Relaxed structures from a DFT study of an ordered monolayer of the carboxylic acid C11H5F17O2 (R-COOH → RCOO* + ½ H2, R = 1H,1H,2H,2H-perfluorodecyl) on bare TiN(100)

They can include metastable forms, forms that only their symmetry keeps from distorting, and reference structures, such as a clean host or a free molecule. Many lattices were held, and may come from another functional. Learned potentials proposed many of the starting structures, and made any amorphous part.

A slab (22 C, 34 F, 8 H, 24 N, 4 O and 24 Ti atoms), relaxed in rev-vdW-DF2 with the first 24 atoms held:
116
Lattice="7.4561 5.7992 0 -4.9708 3.3138 0 0 0 42" pbc="T T F"
N 0 0 1
N -2.485 1.657 1
Ti -0.414 2.071 1
N 1.657 2.485 1
Ti 3.728 2.9 1
Ti -2.9 3.728 1
N -0.828 4.142 1
Ti 1.243 4.557 1
N 3.314 4.971 1
Ti 5.385 5.385 1
N 0.829 6.628 1
Ti 2.9 7.042 1
Ti 0 0 3.112
Ti -2.485 1.657 3.112
N -0.414 2.071 3.112
Ti 1.657 2.485 3.112
N 3.728 2.9 3.112
N -2.9 3.728 3.112
Ti -0.828 4.142 3.112
N 1.243 4.557 3.112
Ti 3.314 4.971 3.112
N 5.385 5.385 3.112
Ti 0.829 6.628 3.112
N 2.9 7.042 3.112
Ti -0.436 2.07 5.229
N 1.656 2.485 5.238
Ti -2.897 3.707 5.237
Ti 1.218 4.571 5.215
N 3.315 4.971 5.238
Ti 5.407 5.387 5.228
Ti -1.218 6.197 5.216
Ti 2.896 7.064 5.238
N 0.004 0.008 5.263
N -0.834 4.136 5.254
N 0.834 6.634 5.252
N 4.967 7.449 5.264
Ti 1.657 2.482 7.217
Ti 3.315 4.974 7.216
N -0.397 2.096 7.313
N 3.704 2.915 7.316
N 1.267 4.541 7.316
N 5.368 5.361 7.311
Ti -2.484 1.663 7.393
N -2.9 3.737 7.373
Ti -0.819 4.159 7.373
Ti 7.447 5.794 7.387
Ti 0.823 6.612 7.371
N 2.899 7.034 7.377
O -0.27 0.257 9.426
O -0.622 4.443 9.446
O 0.622 6.346 9.428
O 5.247 7.235 9.422
C -1.214 0.888 10.008
C -0.02 5.412 10.022
C -1.168 1.026 11.511
C -0.048 5.468 11.534
H 2.137 5.542 11.637
H 1.002 0.852 11.674
H -1.269 2.102 11.736
H -0.239 6.512 11.833
H -0.859 4.832 11.914
H 5.383 6.349 11.924
H 1.439 3.928 11.984
H 2.614 8.462 12.018
C 0.094 0.441 12.146
C 1.3 5.012 12.122
C 0.119 0.771 13.624
C 1.336 5.33 13.608
F 0.145 2.147 13.793
F -2.492 4.044 13.846
F 3.7 5.304 13.807
F 1.343 6.702 13.78
F 2.625 3.396 14.095
F 3.871 7.943 14.129
F 0.197 4.861 14.216
F 6.424 6.124 14.229
C -3.625 3.487 14.386
C 2.576 4.739 14.357
C -3.623 3.702 15.942
C 2.583 4.951 15.914
F 1.292 1.73 16.181
F -1.248 3.674 16.204
F 4.958 4.916 16.169
F 2.529 6.292 16.154
F 3.869 3.009 16.437
F 1.461 4.373 16.427
F -2.333 1.764 16.463
F 2.71 8.924 16.453
C -2.38 3.105 16.701
C 3.826 4.352 16.671
C 3.792 4.581 18.229
C -2.415 3.33 18.26
F -0.041 3.302 18.54
F -2.464 4.672 18.503
F 3.752 5.924 18.468
F 1.195 7.857 18.516
F 2.658 4.019 18.734
F -1.119 1.391 18.812
F -3.546 2.761 18.764
F 0.107 5.951 18.784
C -1.179 2.737 19.031
C 5.024 3.983 19.003
C -1.21 2.973 20.582
C 4.989 4.217 20.554
F -1.232 4.312 20.831
F 4.963 5.556 20.807
F 1.179 2.866 20.903
F 2.406 7.442 20.886
F -2.336 2.417 21.113
F 3.864 3.657 21.081
F 1.285 5.593 21.232
F 0.041 1.031 21.275
C 1.24 6.938 21.335
C 0.011 2.377 21.363
F 1.1 7.265 22.642
F -0.119 2.72 22.668

A slab (22 C, 34 F, 8 H, 24 N, 4 O and 24 Ti atoms), relaxed in rev-vdW-DF2 with the first 24 atoms held:
116
Lattice="4.9708 -3.3138 0 4.9708 7.4561 0 0 0 42" pbc="T T F"
N 2.485 -1.657 1
Ti 4.556 -1.243 1
N 0 0 1
Ti 2.071 0.414 1
N 4.142 0.828 1
Ti 6.213 1.243 1
N 1.657 2.485 1
Ti 3.728 2.9 1
N 5.799 3.314 1
Ti 7.87 3.728 1
N 3.314 4.971 1
Ti 5.385 5.385 1
Ti 2.485 -1.657 3.112
N 4.556 -1.243 3.112
Ti 0 0 3.112
N 2.071 0.414 3.112
Ti 4.142 0.828 3.112
N 6.213 1.243 3.112
Ti 1.657 2.485 3.112
N 3.728 2.9 3.112
Ti 5.799 3.314 3.112
N 7.87 3.728 3.112
Ti 3.314 4.971 3.112
N 5.385 5.385 3.112
Ti 4.543 -1.265 5.239
Ti 2.057 0.395 5.216
N 4.141 0.828 5.236
Ti 6.227 1.263 5.218
N 1.657 2.486 5.236
Ti 3.743 2.92 5.239
N 8.288 1.663 5.264
N 5.804 3.319 5.266
Ti 7.87 3.729 5.255
Ti 5.384 5.384 5.254
N 7.451 5.794 5.264
N 4.967 7.449 5.265
Ti 4.142 0.828 7.219
Ti 1.656 2.484 7.219
N 2.089 0.441 7.298
N 6.195 1.215 7.298
N 7.883 3.747 7.335
N 5.372 5.365 7.335
Ti 2.486 -1.651 7.386
N 4.566 -1.229 7.377
Ti 0.005 0.004 7.391
Ti 8.28 1.653 7.385
N 3.719 2.885 7.377
Ti 5.798 3.306 7.392
O 2.242 -1.374 9.429
O 0.358 -0.107 9.434
O 7.933 1.767 9.428
O 6.039 3.019 9.437
C 1.367 -0.645 10.006
C 6.922 2.291 10.005
H 6.017 1.061 11.445
C 1.581 -0.301 11.463
H 2.165 0.642 11.458
C 6.682 1.948 11.459
H 3.667 4.325 11.648
H 3.16 -1.787 11.66
H 0.614 -0.055 11.921
H 6.1 2.753 11.927
C 7.955 1.633 12.247
C 2.331 -1.374 12.256
H 8.482 2.565 12.508
H 6.622 5.255 12.518
F 3.98 0.037 13.23
F 2.293 2.889 13.223
C 2.902 -0.782 13.533
C 7.615 0.883 13.524
F 4.352 -2.602 13.93
F 4.876 3.548 13.929
F 6.529 1.454 14.144
F 1.965 0.007 14.158
C 3.82 4.172 14.546
C 3.375 -1.864 14.551
F 7.277 4.766 14.789
F 4.177 5.475 14.784
F 5.006 -0.557 15.682
F 3.236 2.166 15.679
C 3.918 -1.343 15.928
C 3.542 3.473 15.923
F 0.356 0.109 16.389
F 5.799 2.884 16.391
F 2.943 -0.59 16.51
F 7.441 0.771 16.501
C 4.33 -2.467 16.948
C 4.736 3.527 16.946
F 8.217 4.185 17.168
F 5.065 4.836 17.162
F 5.909 -1.124 18.13
F 4.091 1.562 18.141
C 4.826 -1.927 18.341
C 4.425 2.87 18.343
F 1.276 -0.467 18.822
F 6.681 2.266 18.826
F 3.829 -1.193 18.907
F 3.368 3.519 18.906
C 0.265 0.267 19.364
C 5.617 2.922 19.365
F 9.131 3.593 19.581
F 5.96 4.229 19.578
F 4.994 0.96 20.587
F 1.836 1.604 20.576
C 0.748 0.799 20.757
C 5.309 2.277 20.76
F 4.724 -1.793 21.344
F 2.179 -1.054 21.307
F 7.573 1.689 21.319
F 4.254 2.915 21.34
C 1.161 -0.31 21.779
C 6.488 2.335 21.787
F 6.825 3.611 22.077
F 5.09 6.337 22.071
F 1.564 0.3 22.92
F 6.083 1.729 22.929

A slab (24 N and 24 Ti atoms), relaxed in rev-vdW-DF2 with the first 24 atoms held:
48
Lattice="4.9708 -3.3138 0 4.9708 7.4561 0 0 0 42" pbc="T T F"
N 2.485 -1.657 1
Ti 4.557 -1.243 1
N 0 0 1
Ti 2.071 0.414 1
N 4.142 0.828 1
Ti 6.213 1.243 1
N 1.657 2.485 1
Ti 3.728 2.9 1
N 5.799 3.314 1
Ti 7.87 3.728 1
N 3.314 4.971 1
Ti 5.385 5.385 1
Ti 2.485 -1.657 3.112
N 4.557 -1.243 3.112
Ti 0 0 3.112
N 2.071 0.414 3.112
Ti 4.142 0.828 3.112
N 6.213 1.243 3.112
Ti 1.657 2.485 3.112
N 3.728 2.9 3.112
Ti 5.799 3.314 3.112
N 7.87 3.728 3.112
Ti 3.314 4.971 3.112
N 5.385 5.385 3.112
N 2.485 -1.656 5.246
Ti 4.557 -1.243 5.229
N -0.001 0 5.246
Ti 2.07 0.415 5.228
N 4.141 0.828 5.246
Ti 6.213 1.243 5.228
N 1.657 2.486 5.246
Ti 3.728 2.899 5.229
N 5.799 3.314 5.246
Ti 7.87 3.728 5.229
N 3.313 4.971 5.246
Ti 5.384 5.385 5.229
Ti 2.485 -1.656 7.244
Ti 6.626 -0.83 7.244
Ti 4.142 0.829 7.244
Ti 5.799 3.315 7.244
Ti 9.94 4.142 7.244
Ti 3.313 4.97 7.244
N 4.556 -1.243 7.398
N 2.07 0.414 7.397
N 6.213 1.243 7.397
N 3.727 2.9 7.397
N 7.87 3.728 7.397
N 5.384 5.385 7.398

A slab (22 C, 34 F, 8 H, 24 N, 4 O and 24 Ti atoms), relaxed in rev-vdW-DF2 with the first 24 atoms held:
116
Lattice="7.4561 5.7992 0 -4.9708 3.3138 0 0 0 42" pbc="T T F"
N 0 0 1
N -2.485 1.657 1
Ti -0.414 2.071 1
N 1.657 2.485 1
Ti 3.728 2.9 1
Ti -2.9 3.728 1
N -0.828 4.142 1
Ti 1.243 4.557 1
N 3.314 4.971 1
Ti 5.385 5.385 1
N 0.829 6.628 1
Ti 2.9 7.042 1
Ti 0 0 3.112
Ti -2.485 1.657 3.112
N -0.414 2.071 3.112
Ti 1.657 2.485 3.112
N 3.728 2.9 3.112
N -2.9 3.728 3.112
Ti -0.828 4.142 3.112
N 1.243 4.557 3.112
Ti 3.314 4.971 3.112
N 5.385 5.385 3.112
Ti 0.829 6.628 3.112
N 2.9 7.042 3.112
Ti -0.412 2.069 5.245
Ti -2.905 3.725 5.245
Ti 1.229 4.53 5.221
N 3.314 4.973 5.233
Ti 5.401 5.409 5.215
Ti -1.256 6.192 5.21
N 0.83 6.627 5.233
Ti 2.914 7.071 5.225
N 0.002 0.006 5.27
N -2.481 1.663 5.26
N 1.655 2.478 5.265
N -0.833 4.136 5.251
Ti 3.307 4.975 7.212
Ti 0.836 6.624 7.211
N -0.398 2.087 7.335
N 3.75 2.928 7.293
N -2.915 3.71 7.332
N 5.365 5.359 7.305
Ti 1.676 2.483 7.393
Ti -0.815 4.142 7.356
N 1.255 4.566 7.369
Ti 7.436 5.804 7.405
N 2.888 7.032 7.375
Ti 4.96 7.455 7.383
O 2.065 2.351 9.45
O -1.031 4.385 9.37
O 5.178 7.218 9.411
O 7.044 5.93 9.491
C -1.909 5.073 9.989
C 6.04 6.504 10.031
H 0.049 3.947 11.44
C -1.751 5.181 11.485
H 4.951 5.523 11.548
C 5.743 6.297 11.507
H 2.92 2.875 11.805
H 0.361 5.659 11.815
H -2.491 4.488 11.925
H 5.281 7.221 11.889
C -0.341 4.826 11.978
H 2.46 8.305 11.966
H 0.216 0.9 12.405
C 6.931 5.887 12.372
C -0.406 4.512 13.453
F -1.242 3.424 13.639
F 1.28 2.883 13.722
F 1.922 4.999 13.692
F 5.602 4.525 13.805
C 6.488 5.589 13.797
C 0.947 4.146 14.137
F -0.956 5.574 14.137
F 5.819 6.664 14.339
F 3.135 7.295 14.413
F -3.737 3.629 14.477
C 2.705 8.551 14.745
C 0.893 4.199 15.706
F 3.249 4.148 16.022
F -0.253 3.575 16.104
F 0.83 5.512 16.069
F 2.152 2.221 16.15
C 2.413 8.629 16.289
C 2.104 3.546 16.458
F -0.205 0.83 16.633
F 1.235 7.999 16.552
F -2.716 2.753 16.795
F 3.601 6.654 16.904
C 3.554 7.99 17.168
C 2.013 3.662 18.026
F 0.871 3.035 18.428
F 4.369 3.676 18.426
F -1.624 5.026 18.432
F 1.934 4.976 18.384
C 3.383 8.17 18.722
C 3.229 3.024 18.791
F -4.133 3.701 19.018
F 2.204 7.592 19.089
F -1.741 2.371 19.24
F 4.671 6.218 19.261
C 4.551 7.541 19.571
C 3.106 3.088 20.353
F 1.974 2.44 20.748
F 3.021 4.391 20.749
F -0.53 4.453 20.838
F 0.49 6.392 20.853
C -0.668 5.762 21.133
C 4.37 7.652 21.125
F -3.167 3.168 21.479
F 3.217 7.028 21.5
F -0.736 1.785 21.682
F 5.617 5.689 21.757
C 5.53 7.019 21.968
F -0.917 5.881 22.46
F 5.256 7.228 23.279

A slab (22 C, 34 F, 8 H, 28 N, 4 O and 28 Ti atoms), relaxed in rev-vdW-DF2 with the first 28 atoms held:
124
Lattice="-5.7992 7.4561 0 -5.7992 -3.3138 0 0 0 42" pbc="T T F"
Ti -6.214 -1.243 1
N -4.142 -0.829 1
Ti -2.071 -0.414 1
N 0 0 1
N -6.628 0.828 1
Ti -4.557 1.243 1
N -2.485 1.657 1
N -9.113 2.485 1
Ti -7.042 2.9 1
N -4.971 3.314 1
Ti -2.9 3.728 1
Ti -9.527 4.556 1
N -7.456 4.971 1
Ti -5.385 5.385 1
N -6.214 -1.243 3.112
Ti -4.142 -0.829 3.112
N -2.071 -0.414 3.112
Ti 0 0 3.112
Ti -6.628 0.828 3.112
N -4.557 1.243 3.112
Ti -2.485 1.657 3.112
Ti -9.113 2.485 3.112
N -7.042 2.9 3.112
Ti -4.971 3.314 3.112
N -2.9 3.728 3.112
N -9.527 4.557 3.112
Ti -7.456 4.971 3.112
N -5.385 5.385 3.112
Ti -6.232 -1.234 5.226
N -4.141 -0.824 5.24
Ti -2.047 -0.389 5.219
Ti -4.554 1.26 5.233
N -9.109 2.48 5.247
Ti -7.025 2.882 5.218
Ti -2.899 3.711 5.243
Ti -9.552 4.549 5.225
N -7.463 4.968 5.24
Ti -5.385 5.378 5.227
N -5.799 -3.312 5.255
N -6.626 0.827 5.264
N -2.488 1.657 5.267
N -4.968 3.315 5.259
Ti -4.137 -0.835 7.222
Ti -9.13 2.485 7.239
Ti -7.458 4.967 7.222
N -6.193 -1.22 7.313
N -2.083 -0.443 7.318
N -4.532 1.224 7.327
N -7.072 2.914 7.307
Ti -0.006 -0.003 7.368
N -8.699 0.421 7.379
Ti -6.623 0.846 7.383
Ti -2.469 1.651 7.391
Ti -4.968 3.303 7.377
N -9.521 4.557 7.382
N -5.395 5.385 7.372
O -0.226 0.259 9.421
O -2.155 1.456 9.447
O -5.238 3.075 9.412
O -6.462 1.164 9.455
C -1.115 0.967 10.006
C -5.907 2.17 10.016
H -4.534 -2.044 11.299
C -6.712 -2.032 11.472
C -6.077 2.348 11.511
H -6.914 -0.955 11.589
H -4.2 3.44 11.61
H -6.772 3.197 11.655
H -6.544 1.455 11.946
C -5.316 -2.4 11.99
H -1.691 0.758 12.053
H -11.002 3.966 12.085
H -4.1 1.758 12.179
C -4.732 2.66 12.174
F -5.121 -0.373 13.201
C -5.087 -1.755 13.339
F -2.718 -1.474 13.368
F -8.448 0.561 13.612
C -4.899 3.139 13.601
F -5.418 4.427 13.625
F -9.329 3.995 13.926
C -3.736 -2.113 14.04
F -6.104 -2.1 14.202
F -5.781 2.338 14.291
F -3.102 1.859 14.438
C -3.545 3.155 14.369
C -3.689 -1.724 15.56
F -4.193 -0.463 15.694
F -9.39 1.802 15.724
F -1.565 -0.671 15.768
F -6.999 0.011 15.843
C -3.552 3.752 15.815
F -7.414 4.571 15.85
F -10.289 4.856 16.236
C -8.065 5.71 16.225
F -4.665 3.325 16.474
C -8.095 0.014 16.655
F -2.508 2.063 17.13
F -7.154 2.071 17.389
C -8.14 5.74 17.802
C -7.785 0.959 17.866
F -0.501 -0.208 18.092
F -3.252 -0.771 18.185
F -8.567 4.512 18.214
F -5.971 -0.536 18.322
F -5.907 5.067 18.252
F -8.953 1.333 18.463
C -6.798 6.062 18.54
C -6.872 0.275 18.947
F -5.039 1.792 19.099
F -7.661 -0.488 19.761
C -6.077 1.293 19.828
C -6.936 6.186 20.102
F -6.905 2.32 20.189
F -10.471 3.655 20.335
F -1.704 -0.064 20.392
F -7.733 5.197 20.6
F -5.063 4.861 20.835
F -4.843 -0.485 20.871
C -5.571 6.112 20.867
C -5.482 0.678 21.137
F -4.596 1.55 21.668
F -6.453 0.447 22.047
F -5.783 6.453 22.16

A slab (22 C, 34 F, 8 H, 28 N, 4 O and 28 Ti atoms), relaxed in rev-vdW-DF2 with the first 28 atoms held:
124
Lattice="-5.7992 7.4561 0 -5.7992 -3.3138 0 0 0 42" pbc="T T F"
Ti -6.214 -1.243 1
N -4.142 -0.829 1
Ti -2.071 -0.414 1
N 0 0 1
N -6.628 0.828 1
Ti -4.557 1.243 1
N -2.485 1.657 1
N -9.113 2.485 1
Ti -7.042 2.9 1
N -4.971 3.314 1
Ti -2.9 3.728 1
Ti -9.527 4.556 1
N -7.456 4.971 1
Ti -5.385 5.385 1
N -6.214 -1.243 3.112
Ti -4.142 -0.829 3.112
N -2.071 -0.414 3.112
Ti 0 0 3.112
Ti -6.628 0.828 3.112
N -4.557 1.243 3.112
Ti -2.485 1.657 3.112
Ti -9.113 2.485 3.112
N -7.042 2.9 3.112
Ti -4.971 3.314 3.112
N -2.9 3.728 3.112
N -9.527 4.557 3.112
Ti -7.456 4.971 3.112
N -5.385 5.385 3.112
Ti -6.213 -1.237 5.23
N -4.135 -0.826 5.241
Ti -2.046 -0.407 5.227
Ti -8.7 0.431 5.241
Ti -4.572 1.259 5.218
N -2.489 1.662 5.247
Ti -7.044 2.883 5.231
Ti -9.552 4.533 5.22
N -7.458 4.967 5.241
Ti -5.367 5.378 5.225
N -6.63 0.826 5.258
N -9.11 2.485 5.264
N -4.972 3.315 5.262
N -5.8 7.454 5.258
Ti -4.139 -0.824 7.225
Ti -2.47 1.657 7.24
Ti -7.461 4.978 7.224
N -4.528 1.229 7.31
N -7.067 2.917 7.319
N -9.515 4.586 7.316
N -5.404 5.364 7.312
N -6.203 -1.242 7.378
N -2.076 -0.414 7.386
Ti -6.628 0.837 7.372
Ti -9.128 2.492 7.387
Ti -4.974 3.297 7.38
N -2.901 3.72 7.378
Ti -11.591 4.144 7.375
O -6.396 1.092 9.419
O -9.418 2.703 9.433
O -5.181 3.011 9.437
O -11.351 3.892 9.447
C -5.803 2.051 10.012
C -10.436 3.21 10.018
C -5.836 2.087 11.522
C -10.547 2.896 11.495
H -4.829 5.11 11.53
H -0.784 -0.058 11.568
H -7.572 0.781 11.571
H -6.259 3.065 11.799
H -4.798 2.092 11.893
H -9.577 3.121 11.962
H -6.088 0.01 12.177
C -6.652 0.955 12.152
F -7.571 5.189 12.181
C -5.9 6.885 12.263
H -5.508 -3.136 12.967
C -6.712 5.865 13.043
F -7.796 2.505 13.514
C -7.046 1.341 13.558
F -5.885 4.909 13.601
F -2.676 -0.121 13.69
F -3.311 3.5 13.685
C -1.755 -0.995 14.217
F -7.268 -0.925 14.226
C -7.896 0.288 14.32
F -5.93 1.6 14.333
F -9.173 4.716 14.316
F -0.884 -0.298 15.012
C -8.324 5.434 15.118
F -4.527 -0.875 15.739
F -7.417 4.592 15.687
C -8.119 0.613 15.843
F -8.181 1.964 16.009
F -3.724 2.012 16.033
F -4.694 4.013 15.992
C -3.387 -1.402 16.279
F -7.047 0.137 16.541
C -3.621 3.306 16.451
F -10.003 3.854 16.775
F -2.681 -0.411 16.892
C -9.588 5.005 17.379
F -6.136 -2.217 17.724
F -5.746 2.222 18
C -3.635 3.333 18.022
F -8.484 4.739 18.137
C -4.941 -1.963 18.331
F -8.881 1.193 18.445
F -4.828 -0.619 18.538
F -2.879 2.295 18.485
F -5.726 4.395 18.457
C -5.066 3.215 18.645
F -10.481 3.452 19.555
C -4.928 -2.672 19.729
F -1.453 0.056 19.962
C -5.051 2.892 20.18
F -7.432 2.622 20.267
F -4.778 1.568 20.351
C -6.261 -2.546 20.537
F -3.935 -2.128 20.489
F -6.638 -1.249 20.629
F -4.076 3.627 20.794
C -6.396 3.197 20.917
F -6.613 4.526 21.009
F -0.256 0.285 21.784
F -6.331 2.686 22.168

A slab (22 C, 34 F, 8 H, 28 N, 4 O and 28 Ti atoms), relaxed in rev-vdW-DF2 with the first 28 atoms held:
124
Lattice="-5.7992 7.4561 0 -5.7992 -3.3138 0 0 0 42" pbc="T T F"
Ti -6.214 -1.243 1
N -4.142 -0.829 1
Ti -2.071 -0.414 1
N 0 0 1
N -6.628 0.828 1
Ti -4.557 1.243 1
N -2.485 1.657 1
N -9.113 2.485 1
Ti -7.042 2.9 1
N -4.971 3.314 1
Ti -2.9 3.728 1
Ti -9.527 4.556 1
N -7.456 4.971 1
Ti -5.385 5.385 1
N -6.214 -1.243 3.112
Ti -4.142 -0.829 3.112
N -2.071 -0.414 3.112
Ti 0 0 3.112
Ti -6.628 0.828 3.112
N -4.557 1.243 3.112
Ti -2.485 1.657 3.112
Ti -9.113 2.485 3.112
N -7.042 2.9 3.112
Ti -4.971 3.314 3.112
N -2.9 3.728 3.112
N -9.527 4.557 3.112
Ti -7.456 4.971 3.112
N -5.385 5.385 3.112
Ti -6.191 -1.254 5.222
Ti -2.075 -0.42 5.234
N -6.632 0.825 5.242
Ti -4.557 1.241 5.225
N -2.482 1.659 5.242
Ti -7.04 2.904 5.233
Ti -2.92 3.738 5.22
Ti -9.546 4.547 5.231
N -7.456 4.971 5.249
Ti -5.367 5.396 5.23
N -4.138 -0.83 5.259
N -0.006 -0.003 5.261
N -9.108 2.488 5.262
N -4.975 3.315 5.253
Ti -6.621 0.837 7.229
Ti -2.493 1.647 7.229
Ti -7.457 4.971 7.24
N -6.238 -1.224 7.315
N -8.674 0.397 7.314
N -9.51 4.541 7.323
N -5.405 5.401 7.318
Ti -5.797 -3.298 7.382
Ti -4.148 -0.833 7.379
N -2.074 -0.415 7.376
N -4.557 1.242 7.375
Ti -9.115 2.47 7.384
N -7.041 2.9 7.375
Ti -4.964 3.317 7.362
O -4.328 -1.122 9.424
O -4.8 3.615 9.394
O -5.641 -2.974 9.457
O -9.31 2.167 9.461
C -4.982 -2.041 10.027
C -4.196 4.557 10.013
H -5.846 3.021 11.382
C -4.932 -2.001 11.541
C -4.286 4.525 11.526
H -9.805 4.933 11.844
H -4.812 -0.952 11.851
H -1.282 1.144 11.886
H -9.937 2.225 11.927
H -3.427 3.923 11.878
H -6.433 4.608 11.926
C -5.599 3.893 12.007
H -6.211 7.057 11.959
C -6.143 -2.646 12.215
F -6.964 1.575 13.395
C -5.488 3.429 13.439
F -4.504 2.463 13.541
F -7.876 3.578 13.639
C -6.049 -2.5 13.723
C -6.807 2.795 14.003
F -7.293 6.282 14.039
F -6.038 -1.161 14.063
F -2.586 0.753 14.133
F -10.667 4.409 14.186
F -5.1 4.473 14.254
C -1.422 0.122 14.486
F -8.181 0.654 15.56
C -6.832 2.64 15.56
F -5.689 1.997 15.943
C -1.314 0.107 16.048
F -9.178 2.602 15.953
F -3.132 -1.457 16.135
F -6.84 3.9 16.084
C -8.05 1.864 16.173
F -6.095 6.728 16.407
F -6.822 -1.944 16.472
F -3.54 0.645 16.72
C -2.625 -0.365 16.779
C -7.897 1.618 17.721
F -4.072 3.581 17.731
F -6.999 0.606 17.913
C -2.395 -0.73 18.29
F -7.416 2.751 18.306
F -4.632 -1.567 18.4
C -9.232 1.236 18.45
F -7.546 5.527 18.366
F -10.033 2.34 18.513
F -1.609 0.233 18.854
C -3.724 -0.844 19.119
F -4.227 0.407 19.331
F -2.73 2.742 19.843
C -3.207 4.017 19.909
F -5.504 3.366 20.159
F -9.219 4.569 20.32
C -3.532 -1.542 20.51
F -8.085 1.483 20.55
C -4.493 3.995 20.798
F -5.896 -1.576 20.932
F -2.388 -1.082 21.1
F -4.887 5.245 21.122
C -4.707 -1.304 21.515
F -4.216 3.324 21.941
F -4.716 -0.029 21.962
F -4.546 -2.127 22.577

A slab (11 C, 17 F, 4 H, 16 N, 2 O and 16 Ti atoms), relaxed in rev-vdW-DF2 with the first 16 atoms held:
66
Lattice="4.9708 -3.3138 0 3.3138 4.9708 0 0 0 42" pbc="T T F"
N 2.485 -1.657 1
Ti 4.556 -1.243 1
N 0 0 1
Ti 2.071 0.414 1
N 4.142 0.828 1
Ti 6.213 1.243 1
N 1.657 2.485 1
Ti 3.728 2.9 1
Ti 2.485 -1.657 3.112
N 4.556 -1.243 3.112
Ti 0 0 3.112
N 2.071 0.414 3.112
Ti 4.142 0.828 3.112
N 6.213 1.243 3.112
Ti 1.657 2.485 3.112
N 3.728 2.9 3.112
Ti 4.536 -1.229 5.248
N 0 0.001 5.246
Ti 2.092 0.401 5.249
Ti 6.195 1.254 5.24
N 1.656 2.484 5.245
Ti 3.745 2.887 5.242
N 2.485 -1.657 5.262
N 4.142 0.829 5.261
Ti 0.004 0.005 7.24
Ti 1.653 2.48 7.239
N 6.238 1.226 7.33
N 3.704 2.917 7.333
N 4.565 -1.249 7.391
N 2.062 0.42 7.395
Ti 4.142 0.833 7.395
Ti 5.796 3.309 7.394
O 4.348 1.115 9.44
O 5.626 2.995 9.459
C 5.02 2.029 10.028
C 5.119 1.885 11.532
F 1.578 0.175 11.588
H 3.351 -1.561 11.728
H 5.692 0.958 11.71
H 4.111 1.681 11.92
C 5.799 3.024 12.29
C 1.587 -0.755 12.607
F 3.58 3.833 12.795
H 6.169 2.625 13.245
F 6.275 -1.158 13.408
F 3.371 0.291 13.763
C 2.049 -0.054 13.926
C 1.263 1.216 14.399
F 4.93 -2.456 14.611
F 1.971 -0.985 14.926
F 5.969 0.746 15.265
F 3.107 2.256 15.505
C 1.818 1.861 15.726
C 5.979 -0.206 16.245
F 4.696 -0.596 16.5
F 1.807 0.913 16.707
F 5.672 2.625 17.171
F 2.86 4.205 17.286
C 6.569 0.442 17.554
C 5.74 1.647 18.117
F 4.476 1.23 18.421
F 6.637 -0.51 18.53
F 4.26 -2.192 19.204
C 6.326 2.305 19.412
F 5.524 3.34 19.756
F 6.357 1.424 20.435

A slab (11 C, 17 F, 4 H, 16 N, 2 O and 16 Ti atoms), relaxed in rev-vdW-DF2 with the first 16 atoms held:
66
Lattice="5.7992 3.3138 0 -4.9708 3.3138 0 0 0 42" pbc="T T F"
N 0 0 1
N -2.485 1.657 1
Ti -0.414 2.071 1
N 1.657 2.485 1
Ti 3.728 2.9 1
Ti -2.9 3.728 1
N -0.828 4.142 1
Ti 1.243 4.556 1
Ti 0 0 3.112
Ti -2.485 1.657 3.112
N -0.414 2.071 3.112
Ti 1.657 2.485 3.112
N 3.728 2.9 3.112
N -2.9 3.728 3.112
Ti -0.828 4.142 3.112
N 1.243 4.557 3.112
Ti -0.43 2.043 5.239
N 1.657 2.484 5.244
Ti 3.743 2.925 5.235
Ti -2.914 3.703 5.223
N -0.829 4.141 5.245
Ti 1.257 4.581 5.223
N -2.485 1.656 5.259
N 5.799 3.313 5.261
Ti 1.657 2.483 7.231
Ti -0.829 4.141 7.23
N -2.884 3.751 7.322
N 1.225 4.53 7.31
Ti -2.486 1.659 7.381
N -0.407 2.08 7.394
N 3.721 2.887 7.375
Ti -4.966 3.314 7.387
O 2.973 5.094 9.43
O 1.097 6.378 9.441
C 1.965 5.627 10.002
H 0.823 4.645 11.477
C 1.734 5.272 11.455
F 2.29 1.426 11.618
H 2.568 4.658 11.81
H -0.077 0.532 11.937
C -4.313 3.153 12.379
C -3.048 3.938 12.685
F -1.977 3.098 12.928
H 1.08 6.102 13.333
F 3.394 3.168 13.436
F 0.71 2.394 13.681
C 1.737 1.525 13.947
C 2.966 2.352 14.449
F -0.998 4.799 14.758
F -3.611 4.011 14.976
F -1.434 1.552 15.342
F 1.731 4.191 15.325
C 2.656 3.258 15.703
C 3.893 4.016 16.299
F 4.861 3.105 16.61
F 2.13 2.478 16.69
F -0.679 3.311 17.158
F -3.272 2.364 17.369
C -2.219 1.529 17.604
C -1.016 2.396 18.114
F 0.05 1.578 18.353
F 3.239 3.97 18.598
F -2.301 4.073 19.27
C -1.282 3.201 19.43
F -0.16 3.899 19.727
F -1.563 2.377 20.462

A slab (16 N and 16 Ti atoms), relaxed in rev-vdW-DF2 with the first 16 atoms held:
32
Lattice="5.7992 3.3138 0 -4.9708 3.3138 0 0 0 42" pbc="T T F"
N 0 0 1
N -2.485 1.657 1
Ti -0.414 2.071 1
N 1.657 2.485 1
Ti 3.728 2.9 1
Ti -2.9 3.728 1
N -0.828 4.142 1
Ti 1.243 4.557 1
Ti 0 0 3.112
Ti -2.485 1.657 3.112
N -0.414 2.071 3.112
Ti 1.657 2.485 3.112
N 3.728 2.9 3.112
N -2.9 3.728 3.112
Ti -0.828 4.142 3.112
N 1.243 4.557 3.112
Ti -0.416 2.07 5.229
N 1.656 2.485 5.245
Ti 3.727 2.899 5.228
N 5.797 3.313 5.244
Ti -2.902 3.728 5.228
N -0.83 4.142 5.245
Ti 1.241 4.556 5.229
N 3.313 4.971 5.245
Ti -2.486 1.657 7.245
Ti 1.655 2.486 7.245
Ti 5.797 3.313 7.244
Ti -0.831 4.142 7.244
N -0.416 2.071 7.4
N 3.726 2.899 7.4
N -2.901 3.728 7.4
N 1.241 4.556 7.4
